Relaxed structures from a DFT study of the etch step *Al + *OH + HCl(g) → *Al-Cl + H2O(g) (HCl turning OH into H2O) on hydroxylated α-Al2O3(0001), with 15.3 bridging OH per nm²

They can include metastable forms and reference structures, such as a clean host or a free molecule. Learned potentials proposed many of the starting structures, and made any amorphous part.

A slab (Al49ClH20O83), relaxed in r2SCAN+rVV10 with the first 35 atoms held:
153
Lattice="12.5758 0 0 -6.2879 10.891 0 0 0 22.5" pbc="T T F"
Al 0.001 0 6
Al 8.085 1.556 6
Al 3.594 3.112 6
Al -0.897 4.668 6
Al 7.187 6.224 6
Al 2.696 7.78 6
Al -1.796 9.335 6
O 11.002 0.59 6.137
O 1.299 1.069 6.137
O 3.871 1.453 6.137
O 6.511 2.146 6.137
O 9.383 2.625 6.137
O -0.621 3.009 6.137
O 2.019 3.702 6.137
O 4.892 4.181 6.137
O 7.464 4.565 6.137
O -2.472 5.258 6.137
O 0.401 5.737 6.137
O 2.972 6.121 6.137
O 5.612 6.814 6.137
O -4.091 7.293 6.137
O -1.519 7.677 6.137
O 1.121 8.369 6.137
O 3.994 8.848 6.137
O 6.565 9.233 6.137
O -3.37 9.925 6.137
O -0.498 10.404 6.137
O 2.074 10.789 6.137
Al 5.391 1.038 7.002
Al 0.899 2.594 7.002
Al 8.984 4.149 7.002
Al 4.492 5.705 7.002
Al 0.001 7.261 7.002
Al -4.491 8.817 7.002
Al 3.594 10.373 7.002
Al 2.694 0.519 7.282
Al 10.781 2.075 7.282
Al 6.288 3.633 7.277
Al 1.797 5.187 7.281
Al -2.695 6.742 7.281
Al 5.389 8.297 7.282
Al 0.9 9.853 7.276
O 4.273 0.063 8.278
O 6.791 0.561 8.275
O 9.598 0.931 8.276
O -0.207 1.615 8.295
O 2.297 2.107 8.289
O 5.109 2.491 8.271
O 7.869 3.179 8.275
O 10.383 3.671 8.273
O 0.617 4.042 8.275
O 3.376 4.735 8.276
O 5.89 5.229 8.273
O 8.698 5.604 8.276
O -1.115 6.288 8.278
O 1.396 6.783 8.274
O 4.204 7.158 8.274
O 6.968 7.852 8.287
O -3.095 8.343 8.281
O -0.284 8.712 8.273
O 2.476 9.402 8.279
O 4.994 9.889 8.286
O -4.78 10.268 8.293
Al 8.09 1.562 9.142
Al -0.893 4.662 9.147
Al -1.792 9.332 9.141
Al 3.6 3.121 9.154
Al 7.182 6.224 9.155
Al 2.693 7.776 9.151
Al 6.284 10.881 9.168
Al 5.406 1.044 9.592
Al 0.904 2.587 9.623
Al 8.979 4.159 9.605
Al 4.485 5.712 9.613
Al -0.006 7.255 9.607
Al -4.504 8.814 9.625
Al 3.584 10.369 9.612
O 3.899 1.688 10.436
O 9.199 2.522 10.446
O -0.69 10.297 10.449
O 8.351 0.127 10.464
O 11.182 0.48 10.458
O 1.125 0.932 10.528
O 6.695 2.041 10.463
O -0.62 3.231 10.453
O 2.212 3.581 10.463
O 4.703 4.082 10.46
O 7.462 4.795 10.451
O -2.286 5.142 10.46
O 0.214 5.628 10.46
O 2.959 6.347 10.456
O 5.791 6.709 10.457
O 8.295 7.186 10.469
O -1.533 7.898 10.452
O 1.293 8.26 10.458
O 3.792 8.74 10.463
O 6.572 9.46 10.522
O -3.214 9.821 10.492
Al 2.774 0.57 11.33
Al 10.77 2.086 11.371
Al 6.292 3.657 11.393
Al 1.8 5.178 11.382
Al -2.698 6.723 11.393
Al 5.367 8.279 11.407
Al 0.887 9.856 11.367
Al 8.069 1.596 11.704
Al 3.604 3.144 11.747
Al -0.916 4.685 11.719
Al 7.163 6.243 11.73
Al 2.646 7.805 11.724
Al -1.832 9.316 11.709
Al 12.503 0.019 11.757
O -0.279 8.892 12.546
H 4.934 0.441 12.56
O 6.881 0.5 12.606
O 9.587 1.105 12.559
O -0.465 1.567 12.6
O 2.47 1.984 12.551
H 0.301 2.163 12.646
O 5.138 2.788 12.621
O 7.676 3.11 12.601
O -2.059 3.566 12.594
H 8.423 3.731 12.64
O 0.622 4.199 12.559
O 3.159 4.665 12.614
O 6.014 5.132 12.564
O 8.705 5.756 12.56
O -1.319 6.201 12.621
O 1.522 6.668 12.603
H -0.563 6.81 12.647
O 4.174 7.315 12.568
O 6.702 7.721 12.644
O -2.953 8.198 12.582
O 2.237 9.344 12.615
O 5.049 9.772 12.578
H 3.009 9.937 12.639
O -2.196 10.859 12.577
H 3.915 5.277 12.651
H 7.425 8.348 12.798
H 5.535 1.993 12.978
H 7.26 0.199 13.438
H 2.692 1.67 13.431
H -1.675 3.274 13.425
H 6.227 4.787 13.433
H 1.916 6.384 13.431
Cl -4.839 10.391 13.411
H 9.755 1.373 13.462
H 0.799 4.439 13.468
H 8.876 5.959 13.479
H 4.384 7.529 13.476
H -2.656 7.976 13.465
H -0.092 9.061 13.468
H 5.395 9.573 13.452

A slab (Al49ClH20O83), relaxed in r2SCAN+rVV10 with the first 35 atoms held:
153
Lattice="12.5758 0 0 -6.2879 10.891 0 0 0 22.5" pbc="T T F"
Al 0.001 0 6
Al 8.085 1.556 6
Al 3.594 3.112 6
Al -0.897 4.668 6
Al 7.187 6.224 6
Al 2.696 7.78 6
Al -1.796 9.335 6
O 11.002 0.59 6.137
O 1.299 1.069 6.137
O 3.871 1.453 6.137
O 6.511 2.146 6.137
O 9.383 2.625 6.137
O -0.621 3.009 6.137
O 2.019 3.702 6.137
O 4.892 4.181 6.137
O 7.464 4.565 6.137
O -2.472 5.258 6.137
O 0.401 5.737 6.137
O 2.972 6.121 6.137
O 5.612 6.814 6.137
O -4.091 7.293 6.137
O -1.519 7.677 6.137
O 1.121 8.369 6.137
O 3.994 8.848 6.137
O 6.565 9.233 6.137
O -3.37 9.925 6.137
O -0.498 10.404 6.137
O 2.074 10.788 6.137
Al 5.39 1.038 7.002
Al 0.899 2.594 7.002
Al 8.984 4.149 7.002
Al 4.492 5.705 7.002
Al 0.001 7.261 7.002
Al -4.49 8.817 7.002
Al 3.594 10.373 7.002
Al 2.698 0.518 7.282
Al 10.781 2.075 7.279
Al 6.287 3.632 7.276
Al 1.797 5.187 7.283
Al -2.692 6.744 7.279
Al 5.39 8.297 7.284
Al 0.898 9.851 7.281
O 4.277 0.062 8.279
O 6.787 0.556 8.273
O 9.604 0.935 8.292
O -0.213 1.613 8.287
O 2.294 2.106 8.286
O 5.104 2.486 8.274
O 7.861 3.18 8.267
O 10.383 3.67 8.275
O 0.613 4.038 8.278
O 3.378 4.731 8.276
O 5.891 5.23 8.272
O 8.697 5.604 8.276
O -1.116 6.287 8.276
O 1.4 6.781 8.276
O 4.209 7.158 8.277
O 6.971 7.85 8.281
O -3.092 8.339 8.276
O -0.281 8.71 8.276
O 2.482 9.401 8.281
O 4.992 9.905 8.296
O -4.771 10.274 8.289
Al 8.068 1.556 9.138
Al 3.596 3.11 9.15
Al -0.895 4.671 9.152
Al 7.18 6.229 9.151
Al 2.697 7.775 9.158
Al -1.79 9.329 9.154
Al -6.275 10.889 9.161
Al 5.38 1.03 9.612
Al 0.909 2.591 9.617
Al 8.968 4.177 9.588
Al 4.488 5.704 9.611
Al 0.003 7.254 9.615
Al -4.483 8.814 9.617
Al 3.589 10.366 9.62
O 9.144 2.538 10.418
O 8.359 0.122 10.459
O 11.211 0.511 10.528
O 1.088 0.977 10.532
O 3.869 1.673 10.461
O 6.685 2.026 10.464
O -0.623 3.19 10.458
O 2.216 3.589 10.456
O 4.72 4.071 10.451
O 7.461 4.791 10.454
O -2.279 5.122 10.463
O 0.215 5.615 10.452
O 2.973 6.344 10.458
O 5.802 6.697 10.461
O 8.309 7.182 10.465
O -1.516 7.894 10.458
O 1.309 8.253 10.464
O 3.811 8.741 10.468
O 6.561 9.455 10.463
O -3.179 9.814 10.466
O -0.679 10.293 10.464
Al 10.67 2.121 11.248
Al 2.715 0.522 11.414
Al 6.297 3.631 11.382
Al 1.808 5.18 11.406
Al -2.671 6.722 11.387
Al 5.391 8.272 11.393
Al 0.901 9.84 11.389
Al 8.036 1.562 11.723
Al 3.602 3.139 11.715
Al -0.873 4.662 11.737
Al 7.184 6.238 11.722
Al 2.672 7.783 11.738
Al -1.816 9.348 11.727
Al 6.297 10.858 11.751
O 9.623 1.116 12.501
O -4.724 10.384 12.548
O 6.943 0.43 12.62
O 2.45 2.03 12.574
O 5.135 2.65 12.558
O 7.672 3.093 12.613
O -1.977 3.476 12.564
H 8.419 3.713 12.643
O 0.659 4.27 12.593
O 3.206 4.658 12.603
O 6.052 5.109 12.6
H 3.95 5.281 12.63
O 8.724 5.739 12.559
O -1.313 6.183 12.612
O 1.527 6.664 12.582
O 4.22 7.303 12.56
O 6.771 7.75 12.623
O -2.929 8.201 12.608
O -0.272 8.874 12.564
O 2.278 9.317 12.623
O 5.126 9.749 12.575
H 3.037 9.924 12.629
O -2.211 10.873 12.629
H 4.826 0.599 12.668
H -0.546 6.779 12.66
H 7.517 8.372 12.659
H 0.909 3.353 12.77
H 7.336 0.144 13.448
H 9.851 1.332 13.407
H -1.581 3.165 13.388
H 6.422 4.831 13.44
H 1.755 6.302 13.441
H -2.537 7.921 13.439
H 2.646 1.828 13.489
H 5.285 2.896 13.47
H 8.902 5.983 13.467
H 4.4 7.495 13.479
H -0.103 9.108 13.476
H 5.403 9.55 13.471
H -4.601 10.625 13.467
Cl -0.272 1.39 13.703

A slab (Al49ClH20O83), relaxed in r2SCAN+rVV10 with the first 35 atoms held:
153
Lattice="12.5758 0 0 -6.2879 10.891 0 0 0 22.5" pbc="T T F"
Al 0 0 6
Al 8.09 1.56 6
Al 3.59 3.11 6
Al -0.9 4.67 6
Al 7.19 6.22 6
Al 2.7 7.78 6
Al -1.8 9.34 6
O 11 0.59 6.14
O 1.3 1.07 6.14
O 3.87 1.45 6.14
O 6.51 2.15 6.14
O 9.38 2.62 6.14
O -0.62 3.01 6.14
O 2.02 3.7 6.14
O 4.89 4.18 6.14
O 7.46 4.57 6.14
O -2.47 5.26 6.14
O 0.4 5.74 6.14
O 2.97 6.12 6.14
O 5.61 6.81 6.14
O -4.09 7.29 6.14
O -1.52 7.68 6.14
O 1.12 8.37 6.14
O 3.99 8.85 6.14
O 6.57 9.23 6.14
O -3.37 9.93 6.14
O -0.5 10.4 6.14
O 2.07 10.79 6.14
Al 5.39 1.04 7
Al 0.9 2.59 7
Al 8.98 4.15 7
Al 4.49 5.71 7
Al 0 7.26 7
Al -4.49 8.82 7
Al 3.59 10.37 7
Al 2.694 0.519 7.289
Al 10.78 2.075 7.288
Al 6.286 3.634 7.281
Al 1.795 5.187 7.285
Al -2.694 6.745 7.287
Al 5.39 8.297 7.286
Al 0.897 9.852 7.28
O 4.272 0.064 8.282
O 6.789 0.561 8.274
O 9.599 0.931 8.276
O -0.208 1.615 8.297
O 2.294 2.109 8.29
O 5.108 2.492 8.271
O 7.868 3.18 8.276
O 10.381 3.671 8.274
O 0.614 4.042 8.277
O 3.375 4.735 8.278
O 5.888 5.229 8.276
O 8.696 5.603 8.277
O -1.117 6.29 8.28
O 1.395 6.782 8.277
O 4.203 7.157 8.276
O 6.966 7.852 8.289
O -3.097 8.345 8.284
O -0.284 8.711 8.275
O 2.477 9.401 8.279
O 4.995 9.888 8.286
O -4.781 10.269 8.294
Al 8.091 1.558 9.147
Al 3.599 3.119 9.147
Al -0.897 4.666 9.15
Al -1.79 9.332 9.147
Al 7.182 6.224 9.153
Al 2.69 7.776 9.152
Al 6.282 10.882 9.17
Al 5.405 1.04 9.595
Al 0.896 2.59 9.622
Al 8.977 4.157 9.608
Al 4.483 5.71 9.611
Al -0.009 7.261 9.61
Al -4.502 8.817 9.627
Al 3.584 10.367 9.612
O 3.893 1.701 10.429
O -0.685 10.297 10.448
O 8.357 0.121 10.458
O 11.182 0.479 10.459
O 1.12 0.934 10.526
O 6.697 2.036 10.459
O 9.191 2.523 10.454
O -0.626 3.235 10.455
O 2.204 3.591 10.462
O 4.704 4.083 10.464
O 7.457 4.788 10.458
O -2.292 5.149 10.463
O 0.207 5.632 10.462
O 2.958 6.341 10.459
O 5.789 6.701 10.462
O 8.29 7.185 10.468
O -1.532 7.906 10.456
O 1.295 8.257 10.462
O 3.797 8.734 10.461
O 6.574 9.459 10.526
O -3.214 9.829 10.493
Al 2.77 0.578 11.325
Al 10.764 2.088 11.373
Al 6.289 3.628 11.385
Al 1.787 5.184 11.386
Al -2.7 6.741 11.395
Al 5.369 8.277 11.406
Al 0.895 9.854 11.383
Al 8.057 1.575 11.718
Al 3.578 3.156 11.729
Al -0.928 4.692 11.721
Al 7.156 6.232 11.722
Al 2.652 7.795 11.722
Al -1.818 9.354 11.719
Al 12.499 0.019 11.76
O 2.441 1.997 12.541
O 4.087 0.01 12.563
O 6.929 0.445 12.599
H 4.836 0.628 12.613
O 9.595 1.107 12.557
O -0.468 1.57 12.599
H 0.302 2.161 12.644
O 5.113 2.649 12.552
O 7.659 3.095 12.622
O 10.509 3.57 12.597
H 8.414 3.707 12.648
O 0.611 4.206 12.563
O 3.158 4.662 12.631
O 6.027 5.095 12.597
O 8.698 5.767 12.566
O -1.328 6.209 12.624
O 1.523 6.664 12.602
O 4.181 7.296 12.566
O 6.7 7.709 12.645
O -2.951 8.223 12.579
O -0.281 8.881 12.561
O 2.258 9.319 12.622
O 5.048 9.764 12.58
H 3.027 9.915 12.643
H 3.899 5.292 12.655
H -0.581 6.83 12.655
H 7.429 8.331 12.798
H 7.313 0.162 13.432
H 2.655 1.661 13.414
H -1.68 3.275 13.425
H 6.401 4.825 13.438
H 1.906 6.39 13.438
Cl -4.855 10.393 13.433
H 9.769 1.356 13.464
H 5.286 2.861 13.469
H 0.779 4.456 13.471
H 8.875 5.994 13.478
H 4.381 7.534 13.471
H -2.654 8.003 13.463
H -0.113 9.124 13.47
H 5.404 9.569 13.452

A slab (Al49ClH22O84), relaxed in r2SCAN+rVV10 with the first 35 atoms held:
156
Lattice="12.5758 0 0 -6.2879 10.891 0 0 0 22.5" pbc="T T F"
Al 0.001 0 6
Al 8.085 1.556 6
Al 3.594 3.112 6
Al -0.897 4.668 6
Al 7.187 6.224 6
Al 2.696 7.78 6
Al -1.796 9.335 6
O 11.002 0.59 6.137
O 1.299 1.069 6.137
O 3.871 1.453 6.137
O 6.511 2.146 6.137
O 9.383 2.625 6.137
O -0.621 3.009 6.137
O 2.019 3.702 6.137
O 4.892 4.181 6.137
O 7.464 4.565 6.137
O -2.472 5.258 6.137
O 0.401 5.737 6.137
O 2.972 6.121 6.137
O 5.612 6.814 6.137
O -4.091 7.293 6.137
O -1.519 7.677 6.137
O 1.121 8.369 6.137
O 3.994 8.848 6.137
O 6.565 9.233 6.137
O -3.37 9.925 6.137
O -0.498 10.404 6.137
O 2.074 10.789 6.137
Al 5.391 1.038 7.002
Al 0.899 2.594 7.002
Al 8.984 4.149 7.002
Al 4.492 5.705 7.002
Al 0.001 7.261 7.002
Al -4.491 8.817 7.002
Al 3.594 10.373 7.002
Al 2.695 0.519 7.281
Al 10.78 2.076 7.281
Al 6.289 3.632 7.281
Al 1.797 5.186 7.28
Al -2.695 6.742 7.28
Al 5.391 8.298 7.281
Al 0.899 9.855 7.28
O 4.278 0.065 8.28
O 6.791 0.56 8.281
O 9.595 0.931 8.282
O -0.217 1.621 8.279
O 2.297 2.115 8.275
O 5.109 2.488 8.281
O 7.867 3.177 8.282
O 10.381 3.672 8.277
O 0.615 4.045 8.277
O 3.378 4.733 8.279
O 5.891 5.227 8.277
O 8.699 5.601 8.279
O -1.114 6.29 8.281
O 1.399 6.783 8.276
O 4.209 7.156 8.277
O 6.971 7.844 8.28
O -3.092 8.337 8.276
O -0.283 8.714 8.28
O 2.477 9.402 8.284
O 4.991 9.895 8.277
O -4.775 10.268 8.277
Al 2.699 7.775 9.147
Al -1.799 9.333 9.149
Al 8.085 1.558 9.152
Al 3.593 3.11 9.151
Al -0.897 4.666 9.152
Al 7.188 6.222 9.154
Al -6.287 10.89 9.15
Al 5.386 1.044 9.611
Al 0.897 2.595 9.61
Al 8.982 4.155 9.613
Al 4.491 5.703 9.612
Al -0.005 7.257 9.608
Al -4.495 8.816 9.612
Al 3.592 10.374 9.611
O 8.357 0.122 10.48
O 11.184 0.479 10.466
O 1.109 0.963 10.461
O 3.862 1.674 10.456
O 6.698 2.024 10.485
O 9.202 2.521 10.461
O -0.621 3.236 10.459
O 2.203 3.589 10.463
O 4.706 4.072 10.463
O 7.461 4.79 10.463
O -2.286 5.15 10.467
O 0.216 5.632 10.464
O 2.97 6.343 10.46
O 5.797 6.701 10.466
O 8.3 7.189 10.468
O -1.515 7.907 10.466
O 1.304 8.253 10.464
O 3.806 8.742 10.464
O 6.561 9.456 10.461
O -3.184 9.812 10.46
O -0.676 10.312 10.473
Al 2.685 0.515 11.382
Al 10.793 2.081 11.388
Al 6.288 3.634 11.395
Al 1.8 5.181 11.388
Al -2.691 6.747 11.394
Al 5.393 8.294 11.386
Al 0.899 9.837 11.354
Al 12.55 0.02 11.723
Al 8.086 1.598 11.724
Al 3.571 3.127 11.721
Al -0.917 4.694 11.724
Al 7.165 6.243 11.729
Al 2.676 7.788 11.719
Al -1.815 9.363 11.722
O 5.117 2.641 12.549
H 4.739 0.668 12.644
O 9.622 1.114 12.566
O -0.416 1.545 12.622
O 2.443 1.999 12.604
H 0.344 2.152 12.647
O 7.666 3.11 12.616
O -2.041 3.563 12.605
O 0.624 4.214 12.563
O 3.171 4.65 12.621
O 6.031 5.112 12.604
O 8.709 5.773 12.568
O -1.317 6.216 12.626
O 1.544 6.67 12.605
O 4.215 7.323 12.564
O 6.76 7.767 12.626
O -2.936 8.232 12.607
O -0.264 8.92 12.573
O 2.293 9.333 12.61
O 5.128 9.78 12.601
H 3.088 9.898 12.602
O -4.776 10.429 12.562
O -2.239 10.88 12.611
H 8.409 3.735 12.656
H 3.929 5.258 12.65
H -0.56 6.824 12.658
H 7.51 8.385 12.652
O 7.042 0.45 12.75
H 1.388 10.857 13.304
H -1.664 3.287 13.443
H 1.916 6.394 13.446
H -2.564 7.96 13.449
H 5.499 9.506 13.443
H 9.78 1.371 13.475
H 2.808 1.736 13.454
H 5.265 2.801 13.486
H 0.801 4.443 13.475
H 6.372 4.824 13.454
H 8.876 6.004 13.482
H 4.392 7.548 13.476
H -0.133 9.211 13.476
H -4.59 10.67 13.469
H 6.365 0.976 13.995
Cl 5.916 1.3 15.26
